Relaxed structures from a DFT study of W on Ru's site at the basal ⟨a⟩ edge dislocation in Ru (P63/mmc)

They can include metastable forms and reference structures, such as a clean host or a free molecule. Learned potentials proposed many of the starting structures, and made any amorphous part.

The defect in the dipole's cell (Ru743W), relaxed in PBEsol with the first 500 atoms held:
744
Lattice="41.8698 0 0 0.0729 25.5336 2.3305 0 0 9.3219" pbc="T T T"
Ru 9.901 5.577 0.554
Ru 4.471 1.298 0.74
Ru 15.733 1.311 0.733
Ru 7.262 1.406 0.698
Ru 10.095 1.443 0.69
Ru 12.938 1.419 0.696
Ru 4.173 5.471 0.749
Ru 16.022 5.474 0.738
Ru 7.103 5.578 0.681
Ru 13.245 5.621 0.669
Ru 21.319 1.009 0.784
Ru 40.768 1.008 0.784
Ru 1.676 1.15 0.764
Ru 18.534 1.159 0.763
Ru 26.981 4.971 0.786
Ru 35.134 4.976 0.785
Ru 24.264 5.072 0.781
Ru 37.849 5.077 0.781
Ru 21.541 5.201 0.775
Ru 40.57 5.202 0.775
Ru 1.43 5.335 0.768
Ru 18.815 5.339 0.767
Ru 8.628 3.496 1.405
Ru 11.547 3.532 1.365
Ru 0.19 3.17 1.537
Ru 20.036 3.173 1.536
Ru 2.963 3.311 1.514
Ru 17.249 3.324 1.504
Ru 5.788 3.47 1.456
Ru 14.428 3.473 1.461
Ru 31.063 7.032 1.546
Ru 25.691 7.139 1.548
Ru 28.376 7.061 1.546
Ru 33.751 7.065 1.547
Ru 36.436 7.144 1.549
Ru 23.187 11.537 1.545
Ru 38.963 11.541 1.546
Ru 22.799 3.031 1.552
Ru 39.3 3.033 1.553
Ru 23.013 7.254 1.551
Ru 39.115 7.257 1.551
Ru 20.35 7.39 1.56
Ru 41.782 7.389 1.557
Ru 2.553 7.53 1.575
Ru 17.712 7.539 1.58
Ru 5.15 7.698 1.622
Ru 15.136 7.723 1.636
Ru 20.576 11.691 1.563
Ru 41.578 11.687 1.561
Ru 2.316 11.837 1.58
Ru 17.971 11.848 1.583
Ru 4.92 11.984 1.602
Ru 15.368 11.998 1.605
Ru 7.533 12.089 1.621
Ru 10.146 12.115 1.636
Ru 12.755 12.094 1.623
Ru 20.738 16.004 1.55
Ru 41.43 16 1.55
Ru 2.19 16.139 1.56
Ru 18.112 16.15 1.561
Ru 4.835 16.262 1.568
Ru 7.493 16.35 1.574
Ru 15.468 16.273 1.569
Ru 10.153 16.38 1.577
Ru 12.812 16.356 1.575
Ru 7.663 7.888 1.708
Ru 12.62 7.874 1.74
Ru 10.159 7.818 1.769
Ru 11.422 5.6 2.842
Ru 8.68 5.588 2.918
Ru 8.665 1.425 3.028
Ru 11.523 1.447 3.008
Ru 14.332 1.374 3.049
Ru 5.598 5.536 3.048
Ru 0.287 1.079 3.105
Ru 19.927 1.083 3.104
Ru 3.072 1.224 3.084
Ru 17.135 1.235 3.081
Ru 5.876 1.366 3.051
Ru 28.34 4.937 3.118
Ru 33.775 4.941 3.117
Ru 25.622 5.018 3.114
Ru 36.492 5.023 3.114
Ru 22.904 5.135 3.109
Ru 39.209 5.138 3.109
Ru 0.062 5.268 3.103
Ru 20.179 5.269 3.102
Ru 2.804 5.402 3.094
Ru 17.424 5.408 3.087
Ru 14.637 5.551 3.055
Ru 28.409 9.181 3.082
Ru 31.069 9.156 3.08
Ru 33.728 9.185 3.083
Ru 25.753 9.265 3.088
Ru 36.386 9.271 3.089
Ru 23.11 9.389 3.096
Ru 39.031 9.393 3.096
Ru 20.483 9.535 3.108
Ru 41.662 9.532 3.106
Ru 2.405 9.682 3.123
Ru 17.877 9.694 3.126
Ru 20.646 13.848 3.094
Ru 41.514 13.845 3.095
Ru 2.259 13.991 3.11
Ru 18.035 14.002 3.112
Ru 4.883 14.128 3.126
Ru 15.413 14.139 3.127
Ru 7.516 14.218 3.138
Ru 12.781 14.225 3.141
Ru 10.149 14.255 3.145
Ru 2.106 18.274 3.105
Ru 18.208 18.285 3.106
Ru 4.784 18.389 3.108
Ru 15.529 18.399 3.109
Ru 7.47 18.469 3.11
Ru 10.157 18.503 3.111
Ru 12.845 18.476 3.11
Ru 1.918 22.499 3.104
Ru 18.419 22.509 3.104
Ru 4.67 22.621 3.091
Ru 15.664 22.633 3.09
Ru 7.418 22.709 3.08
Ru 10.166 22.745 3.076
Ru 12.916 22.717 3.08
Ru 4.992 9.849 3.151
Ru 15.295 9.866 3.158
Ru 7.577 9.971 3.202
Ru 10.145 9.992 3.228
Ru 12.716 9.982 3.209
Ru 10.095 3.496 3.707
Ru 12.965 3.523 3.729
Ru 4.374 3.387 3.818
Ru 15.847 3.402 3.819
Ru 7.219 3.535 3.766
Ru 6.004 24.78 3.836
Ru 14.339 24.794 3.835
Ru 8.776 24.852 3.818
Ru 11.563 24.857 3.816
Ru 24.178 2.965 3.89
Ru 37.924 2.969 3.89
Ru 21.42 3.101 3.875
Ru 40.679 3.101 3.876
Ru 1.574 3.241 3.858
Ru 18.645 3.248 3.851
Ru 29.719 7.038 3.877
Ru 32.407 7.041 3.877
Ru 27.032 7.095 3.877
Ru 35.094 7.098 3.878
Ru 24.351 7.192 3.88
Ru 37.776 7.198 3.88
Ru 21.679 7.32 3.885
Ru 40.451 7.322 3.884
Ru 1.236 7.458 3.894
Ru 19.028 7.463 3.896
Ru 3.858 7.61 3.922
Ru 16.419 7.627 3.931
Ru 24.496 11.463 3.868
Ru 37.652 11.47 3.869
Ru 21.881 11.614 3.884
Ru 40.271 11.614 3.884
Ru 1.012 11.762 3.901
Ru 19.273 11.769 3.903
Ru 3.618 11.914 3.922
Ru 16.671 11.926 3.925
Ru 6.225 12.043 3.942
Ru 14.065 12.057 3.946
Ru 0.873 16.07 3.886
Ru 19.427 16.079 3.886
Ru 3.511 16.205 3.895
Ru 16.792 16.215 3.895
Ru 6.163 16.311 3.901
Ru 14.141 16.321 3.902
Ru 8.823 16.374 3.906
Ru 11.482 16.376 3.906
Ru 0.649 20.329 3.881
Ru 19.677 20.339 3.882
Ru 3.369 20.455 3.876
Ru 16.955 20.466 3.876
Ru 6.086 20.557 3.871
Ru 8.803 20.618 3.868
Ru 11.521 20.618 3.868
Ru 14.239 20.567 3.871
Ru 0.451 24.524 3.873
Ru 19.899 24.53 3.872
Ru 3.228 24.663 3.855
Ru 17.116 24.674 3.852
Ru 6.408 7.809 3.983
Ru 13.884 7.835 4.021
Ru 8.841 12.116 3.961
Ru 11.449 12.112 3.962
Ru 8.9 7.882 4.086
Ru 11.399 7.853 4.086
Ru 10.269 5.571 5.209
Ru 13.051 5.58 5.301
Ru 21.319 1.009 5.445
Ru 40.768 1.008 5.445
Ru 1.677 1.151 5.426
Ru 18.533 1.158 5.423
Ru 4.471 1.296 5.399
Ru 15.732 1.314 5.398
Ru 7.263 1.408 5.362
Ru 10.099 1.441 5.35
Ru 12.938 1.415 5.354
Ru 26.981 4.971 5.446
Ru 35.133 4.976 5.447
Ru 24.264 5.072 5.442
Ru 37.85 5.078 5.442
Ru 21.542 5.2 5.436
Ru 40.57 5.203 5.437
Ru 1.424 5.335 5.429
Ru 18.805 5.34 5.428
Ru 4.2 5.466 5.408
Ru 16.055 5.485 5.403
Ru 6.974 5.611 5.356
Ru 27.08 9.217 5.416
Ru 29.738 9.161 5.411
Ru 32.398 9.161 5.412
Ru 35.058 9.222 5.416
Ru 24.429 9.324 5.422
Ru 37.711 9.328 5.423
Ru 21.794 9.461 5.431
Ru 40.349 9.462 5.431
Ru 1.101 9.605 5.444
Ru 19.177 9.613 5.447
Ru 21.949 13.77 5.415
Ru 40.21 13.77 5.416
Ru 0.951 13.918 5.433
Ru 19.341 13.926 5.434
Ru 3.57 14.062 5.449
Ru 0.77 18.21 5.434
Ru 19.542 18.219 5.433
Ru 3.444 18.335 5.437
Ru 16.87 18.346 5.438
Ru 6.126 18.435 5.439
Ru 14.188 18.442 5.44
Ru 8.813 18.493 5.441
Ru 11.502 18.498 5.441
Ru 0.54 22.431 5.442
Ru 19.799 22.439 5.442
Ru 3.295 22.563 5.428
Ru 17.041 22.574 5.428
Ru 6.044 22.671 5.416
Ru 8.793 22.734 5.408
Ru 11.54 22.739 5.406
Ru 14.29 22.681 5.415
Ru 3.703 9.761 5.466
Ru 16.585 9.782 5.469
Ru 6.28 9.925 5.505
Ru 14.003 9.938 5.516
Ru 16.725 14.076 5.45
Ru 6.198 14.183 5.463
Ru 8.833 14.246 5.474
Ru 14.098 14.19 5.466
Ru 11.465 14.251 5.474
Ru 8.864 9.995 5.552
Ru 11.425 9.997 5.553
Ru 8.654 3.524 6.037
Ru 5.778 3.46 6.131
Ru 11.563 3.492 6.06
Ru 14.411 3.491 6.104
Ru 10.173 24.868 6.145
Ru 22.8 3.03 6.213
Ru 39.301 3.033 6.214
Ru 0.189 3.17 6.199
Ru 20.034 3.174 6.195
Ru 2.968 3.313 6.171
Ru 17.253 3.323 6.17
Ru 31.063 7.032 6.207
Ru 25.691 7.139 6.209
Ru 28.375 7.061 6.207
Ru 33.75 7.065 6.208
Ru 36.436 7.144 6.209
Ru 23.013 7.254 6.212
Ru 39.115 7.258 6.212
Ru 20.35 7.39 6.219
Ru 41.782 7.389 6.219
Ru 2.556 7.528 6.234
Ru 17.717 7.541 6.242
Ru 23.187 11.538 6.206
Ru 38.963 11.541 6.207
Ru 20.576 11.691 6.224
Ru 41.578 11.687 6.222
Ru 2.316 11.837 6.241
Ru 17.971 11.849 6.244
Ru 20.739 16.005 6.21
Ru 41.43 15.999 6.211
Ru 2.19 16.139 6.221
Ru 18.112 16.15 6.222
Ru 4.835 16.262 6.229
Ru 7.493 16.349 6.235
Ru 15.468 16.273 6.23
Ru 10.152 16.38 6.238
Ru 12.812 16.356 6.235
Ru 2.01 20.394 6.209
Ru 18.316 20.404 6.209
Ru 4.727 20.509 6.204
Ru 15.597 20.52 6.204
Ru 7.445 20.594 6.2
Ru 10.162 20.626 6.198
Ru 12.879 20.6 6.2
Ru 21.291 24.456 6.213
Ru 40.931 24.453 6.213
Ru 1.84 24.595 6.194
Ru 18.507 24.604 6.193
Ru 4.617 24.726 6.174
Ru 15.727 24.736 6.174
Ru 7.388 24.823 6.159
Ru 12.949 24.831 6.153
Ru 5.148 7.696 6.282
Ru 15.139 7.734 6.302
Ru 4.92 11.984 6.263
Ru 15.369 11.998 6.266
Ru 7.533 12.088 6.28
Ru 10.145 12.115 6.297
Ru 12.755 12.094 6.286
Ru 10.139 7.82 6.431
Ru 7.669 7.877 6.381
Ru 12.633 7.89 6.387
Ru 8.727 5.606 7.514
Ru 11.46 5.591 7.553
Ru 3.073 1.223 7.745
Ru 17.135 1.237 7.741
Ru 5.872 1.363 7.715
Ru 8.673 1.441 7.674
Ru 11.529 1.432 7.689
Ru 14.325 1.382 7.705
Ru 5.578 5.539 7.727
Ru 14.614 5.551 7.693
Ru 28.409 9.181 7.743
Ru 31.068 9.156 7.74
Ru 33.728 9.184 7.744
Ru 25.753 9.266 7.749
Ru 7.418 22.709 7.742
Ru 10.167 22.744 7.737
Ru 12.915 22.716 7.74
Ru 0.286 1.079 7.766
Ru 19.926 1.083 7.765
Ru 28.34 4.937 7.779
Ru 33.775 4.941 7.779
Ru 25.622 5.018 7.775
Ru 36.492 5.023 7.775
Ru 22.904 5.135 7.77
Ru 39.209 5.138 7.77
Ru 0.06 5.268 7.764
Ru 20.178 5.269 7.763
Ru 2.807 5.401 7.752
Ru 17.427 5.41 7.752
Ru 36.386 9.271 7.75
Ru 23.109 9.389 7.757
Ru 39.031 9.393 7.757
Ru 20.483 9.535 7.768
Ru 41.662 9.532 7.768
Ru 2.405 9.682 7.783
Ru 17.878 9.694 7.788
Ru 4.992 9.846 7.812
Ru 15.296 9.871 7.82
Ru 20.646 13.849 7.755
Ru 41.515 13.844 7.756
Ru 2.259 13.991 7.771
Ru 18.035 14.002 7.772
Ru 4.883 14.127 7.786
Ru 15.413 14.14 7.789
Ru 7.516 14.219 7.8
Ru 12.781 14.225 7.801
Ru 10.149 14.255 7.806
Ru 2.105 18.275 7.767
Ru 18.207 18.285 7.767
Ru 4.785 18.389 7.769
Ru 15.53 18.399 7.77
Ru 7.469 18.47 7.771
Ru 10.158 18.503 7.772
Ru 12.845 18.476 7.771
Ru 1.919 22.499 7.765
Ru 18.419 22.508 7.765
Ru 4.671 22.622 7.751
Ru 15.664 22.633 7.752
Ru 7.572 9.978 7.861
Ru 10.147 9.992 7.889
Ru 12.711 9.979 7.872
Ru 7.233 3.523 8.403
Ru 10.09 3.501 8.373
Ru 12.978 3.547 8.415
Ru 21.419 3.101 8.536
Ru 40.678 3.101 8.538
Ru 1.576 3.241 8.517
Ru 18.647 3.249 8.515
Ru 4.365 3.387 8.488
Ru 15.836 3.402 8.469
Ru 29.719 7.039 8.538
Ru 32.407 7.04 8.538
Ru 27.032 7.094 8.539
Ru 35.094 7.1 8.539
Ru 24.351 7.193 8.541
Ru 37.776 7.197 8.541
Ru 21.679 7.32 8.545
Ru 40.451 7.322 8.545
Ru 24.496 11.464 8.529
Ru 37.652 11.469 8.53
Ru 21.881 11.613 8.545
Ru 40.271 11.614 8.545
Ru 0.873 16.071 8.547
Ru 19.428 16.078 8.547
Ru 0.649 20.33 8.542
Ru 19.678 20.338 8.543
Ru 3.37 20.455 8.537
Ru 16.956 20.466 8.537
Ru 6.086 20.557 8.532
Ru 8.803 20.615 8.529
Ru 11.521 20.622 8.529
Ru 14.238 20.566 8.532
Ru 0.45 24.524 8.534
Ru 19.899 24.531 8.533
Ru 3.229 24.663 8.515
Ru 17.116 24.675 8.513
Ru 6.003 24.781 8.498
Ru 8.778 24.85 8.479
Ru 14.338 24.793 8.495
Ru 11.565 24.858 8.479
Ru 24.178 2.964 8.551
Ru 37.923 2.969 8.551
Ru 1.237 7.458 8.554
Ru 19.03 7.463 8.559
Ru 3.858 7.607 8.583
Ru 16.42 7.631 8.595
Ru 1.012 11.762 8.562
Ru 19.273 11.769 8.564
Ru 3.618 11.912 8.583
Ru 16.671 11.928 8.587
Ru 6.224 12.047 8.604
Ru 8.841 12.112 8.62
Ru 11.449 12.118 8.625
Ru 14.064 12.053 8.607
Ru 3.511 16.204 8.556
Ru 16.792 16.216 8.557
Ru 6.163 16.312 8.562
Ru 14.141 16.32 8.564
Ru 8.823 16.373 8.567
Ru 11.483 16.377 8.567
Ru 6.411 7.811 8.66
Ru 13.888 7.837 8.66
Ru 8.905 7.877 8.739
Ru 11.405 7.865 8.753
Ru 27.08 9.218 10.076
Ru 29.738 9.159 10.072
Ru 32.398 9.162 10.073
Ru 35.058 9.221 10.077
Ru 24.429 9.323 10.083
Ru 37.71 9.328 10.084
Ru 21.794 9.461 10.093
Ru 40.349 9.461 10.092
Ru 1.102 9.605 10.105
Ru 19.177 9.613 10.107
Ru 3.701 9.763 10.126
Ru 16.581 9.779 10.133
Ru 21.949 13.771 10.076
Ru 40.21 13.77 10.077
Ru 0.951 13.918 10.094
Ru 19.341 13.926 10.095
Ru 3.57 14.063 10.11
Ru 16.725 14.075 10.112
Ru 6.198 14.181 10.124
Ru 8.833 14.248 10.134
Ru 11.465 14.249 10.136
Ru 14.098 14.192 10.126
Ru 0.77 18.21 10.094
Ru 19.542 18.219 10.095
Ru 3.444 18.335 10.098
Ru 16.87 18.346 10.099
Ru 6.126 18.434 10.101
Ru 14.188 18.444 10.101
Ru 8.813 18.495 10.102
Ru 11.502 18.497 10.102
Ru 0.54 22.431 10.102
Ru 19.8 22.439 10.104
Ru 3.295 22.563 10.089
Ru 17.041 22.575 10.089
Ru 6.044 22.671 10.077
Ru 8.793 22.735 10.068
Ru 11.541 22.739 10.069
Ru 14.289 22.68 10.076
Ru 6.283 9.923 10.167
Ru 14.004 9.938 10.177
Ru 8.863 10.001 10.21
Ru 11.424 9.991 10.218
Ru 4.617 24.724 10.837
Ru 15.725 24.739 10.833
Ru 7.392 24.823 10.816
Ru 12.953 24.833 10.817
Ru 10.167 24.869 10.807
Ru 2.01 20.394 10.87
Ru 18.316 20.404 10.87
Ru 4.728 20.509 10.865
Ru 15.597 20.52 10.865
Ru 7.445 20.593 10.861
Ru 10.162 20.626 10.859
Ru 12.88 20.6 10.861
Ru 21.292 24.456 10.874
Ru 40.932 24.453 10.874
Ru 1.84 24.595 10.855
Ru 18.506 24.604 10.854
Ru 26.877 0.746 0.811
Ru 29.662 0.666 0.827
Ru 32.435 0.673 0.828
Ru 35.219 0.757 0.81
Ru 24.101 0.868 0.8
Ru 37.993 0.874 0.799
Ru 29.7 4.911 0.787
Ru 32.414 4.915 0.787
Ru 31.072 15.513 1.449
Ru 28.438 11.308 1.521
Ru 31.072 11.273 1.518
Ru 33.708 11.312 1.522
Ru 25.807 11.398 1.533
Ru 36.34 11.406 1.534
Ru 28.506 15.55 1.465
Ru 33.65 15.55 1.477
Ru 25.924 15.672 1.512
Ru 36.228 15.693 1.517
Ru 23.345 15.848 1.535
Ru 38.815 15.853 1.538
Ru 28.305 2.816 1.573
Ru 31.051 2.779 1.576
Ru 33.8 2.821 1.571
Ru 25.555 2.905 1.563
Ru 36.548 2.913 1.564
Ru 28.599 17.649 2.944
Ru 31.071 17.658 2.916
Ru 28.461 13.434 3.043
Ru 31.076 13.408 3.036
Ru 33.692 13.439 3.047
Ru 33.544 17.66 2.956
Ru 26.09 17.826 3.041
Ru 33.829 0.707 3.148
Ru 25.49 0.804 3.138
Ru 36.605 0.81 3.138
Ru 22.709 0.938 3.122
Ru 39.381 0.94 3.121
Ru 31.057 4.908 3.117
Ru 25.853 13.544 3.06
Ru 36.3 13.554 3.062
Ru 23.251 13.691 3.076
Ru 38.904 13.696 3.079
Ru 36.065 17.853 3.053
Ru 23.505 17.999 3.08
Ru 38.665 18.005 3.088
Ru 20.871 18.149 3.1
Ru 41.308 18.142 3.1
Ru 23.958 22.222 3.143
Ru 38.263 22.225 3.14
Ru 21.18 22.366 3.12
Ru 41.034 22.363 3.117
Ru 28.273 0.696 3.153
Ru 31.045 0.656 3.161
Ru 29.654 22.011 3.241
Ru 26.775 22.063 3.18
Ru 35.466 22.085 3.165
Ru 32.584 21.993 3.256
Ru 29.755 11.281 3.848
Ru 32.389 11.285 3.848
Ru 29.789 15.522 3.784
Ru 32.363 15.522 3.788
Ru 27.218 15.608 3.819
Ru 34.938 15.619 3.83
Ru 29.678 2.789 3.905
Ru 32.426 2.793 3.903
Ru 26.932 2.855 3.899
Ru 35.173 2.862 3.898
Ru 27.121 11.346 3.857
Ru 35.025 11.351 3.859
Ru 24.639 15.763 3.856
Ru 37.516 15.777 3.859
Ru 22.045 15.928 3.874
Ru 40.119 15.927 3.875
Ru 34.27 19.94 3.942
Ru 25.15 20.061 3.912
Ru 37.047 20.071 3.905
Ru 22.408 20.201 3.888
Ru 39.8 20.198 3.888
Ru 28.279 24.13 3.939
Ru 33.961 24.134 3.934
Ru 25.477 24.234 3.911
Ru 36.758 24.247 3.909
Ru 22.682 24.384 3.891
Ru 39.546 24.385 3.889
Ru 28.049 19.957 3.968
Ru 31.12 24.052 3.972
W 31.04 19.943 4.074
Ru 29.853 17.641 5.267
Ru 32.291 17.639 5.26
Ru 27.349 17.719 5.329
Ru 29.699 4.914 5.447
Ru 32.416 4.914 5.447
Ru 29.77 13.412 5.367
Ru 32.383 13.412 5.369
Ru 27.156 13.478 5.379
Ru 34.997 13.49 5.383
Ru 24.552 13.616 5.398
Ru 37.602 13.623 5.4
Ru 34.798 17.753 5.358
Ru 24.81 17.921 5.396
Ru 37.356 17.932 5.405
Ru 22.193 18.076 5.422
Ru 39.984 18.074 5.425
Ru 26.884 0.742 5.478
Ru 29.656 0.664 5.487
Ru 32.442 0.67 5.485
Ru 35.215 0.754 5.476
Ru 24.101 0.868 5.461
Ru 37.994 0.874 5.46
Ru 28.2 22.029 5.536
Ru 34.053 22.029 5.515
Ru 25.362 22.142 5.492
Ru 36.863 22.154 5.489
Ru 22.565 22.296 5.459
Ru 39.653 22.295 5.455
Ru 31.123 21.943 5.619
Ru 28.503 15.543 6.13
Ru 31.077 15.517 6.11
Ru 33.648 15.554 6.138
Ru 28.306 2.814 6.232
Ru 31.052 2.783 6.234
Ru 33.798 2.821 6.233
Ru 25.556 2.905 6.225
Ru 36.549 2.913 6.224
Ru 28.438 11.304 6.182
Ru 31.072 11.276 6.177
Ru 33.708 11.309 6.184
Ru 25.807 11.401 6.193
Ru 36.34 11.408 6.195
Ru 25.931 15.681 6.17
Ru 36.224 15.696 6.176
Ru 23.345 15.847 6.196
Ru 38.815 15.853 6.199
Ru 23.766 20.132 6.229
Ru 38.439 20.133 6.224
Ru 21.039 20.269 6.216
Ru 41.162 20.263 6.215
Ru 24.077 24.309 6.23
Ru 38.155 24.315 6.228
Ru 32.881 19.891 6.326
Ru 26.61 20.012 6.259
Ru 35.631 20.015 6.259
Ru 29.691 24.067 6.288
Ru 32.556 24.092 6.267
Ru 26.881 24.169 6.256
Ru 35.355 24.179 6.255
Ru 29.365 19.89 6.369
Ru 28.602 17.651 7.624
Ru 31.053 17.665 7.57
Ru 33.548 17.652 7.648
Ru 28.462 13.438 7.705
Ru 31.075 13.399 7.695
Ru 33.69 13.443 7.707
Ru 25.851 13.539 7.717
Ru 36.301 13.551 7.721
Ru 23.251 13.693 7.738
Ru 38.905 13.697 7.74
Ru 26.088 17.824 7.689
Ru 36.064 17.845 7.707
Ru 23.506 18.004 7.743
Ru 38.668 18.004 7.746
Ru 28.27 0.695 7.81
Ru 31.051 0.657 7.815
Ru 33.826 0.707 7.812
Ru 25.494 0.801 7.8
Ru 36.604 0.812 7.796
Ru 22.709 0.938 7.783
Ru 39.381 0.94 7.783
Ru 31.057 4.905 7.778
Ru 20.871 18.148 7.76
Ru 41.309 18.142 7.762
Ru 26.773 22.08 7.85
Ru 35.451 22.082 7.848
Ru 23.956 22.219 7.803
Ru 38.268 22.225 7.796
Ru 21.179 22.368 7.781
Ru 41.033 22.363 7.779
Ru 29.661 21.939 7.912
Ru 32.617 21.989 7.869
Ru 29.794 15.522 8.44
Ru 32.356 15.524 8.445
Ru 27.122 11.343 8.517
Ru 29.755 11.281 8.509
Ru 32.39 11.283 8.51
Ru 35.024 11.351 8.519
Ru 27.212 15.592 8.48
Ru 34.938 15.612 8.488
Ru 24.64 15.766 8.515
Ru 37.518 15.776 8.52
Ru 22.045 15.927 8.536
Ru 40.119 15.927 8.537
Ru 39.797 20.198 8.549
Ru 29.68 2.789 8.564
Ru 32.424 2.793 8.565
Ru 26.932 2.855 8.558
Ru 35.173 2.862 8.558
Ru 27.932 19.916 8.644
Ru 34.174 19.96 8.633
Ru 25.168 20.066 8.563
Ru 37.064 20.067 8.561
Ru 22.398 20.201 8.551
Ru 28.295 24.093 8.608
Ru 31.125 24.07 8.596
Ru 33.953 24.118 8.602
Ru 25.478 24.234 8.575
Ru 36.757 24.243 8.57
Ru 22.682 24.383 8.551
Ru 39.545 24.385 8.551
Ru 31.362 19.91 8.723
Ru 29.821 17.635 9.918
Ru 32.307 17.618 9.94
Ru 29.768 13.41 10.026
Ru 32.382 13.416 10.029
Ru 27.155 13.481 10.042
Ru 34.998 13.487 10.044
Ru 27.338 17.706 9.995
Ru 34.801 17.734 10
Ru 24.55 13.612 10.057
Ru 37.603 13.623 10.061
Ru 24.803 17.916 10.054
Ru 37.361 17.931 10.064
Ru 22.192 18.078 10.084
Ru 39.983 18.075 10.088
Ru 36.869 22.153 10.141
Ru 22.567 22.293 10.122
Ru 39.649 22.294 10.119
Ru 28.236 21.979 10.217
Ru 31.14 22.004 10.22
Ru 34.007 22.019 10.218
Ru 25.363 22.146 10.152
Ru 26.546 19.984 10.929
Ru 35.672 19.998 10.904
Ru 23.786 20.133 10.886
Ru 38.422 20.134 10.886
Ru 21.036 20.27 10.877
Ru 41.163 20.263 10.876
Ru 29.71 24.091 10.931
Ru 32.533 24.088 10.942
Ru 26.887 24.158 10.916
Ru 35.357 24.178 10.911
Ru 24.08 24.309 10.893
Ru 38.151 24.316 10.89
Ru 29.797 19.929 11.024
Ru 32.569 19.935 11.033
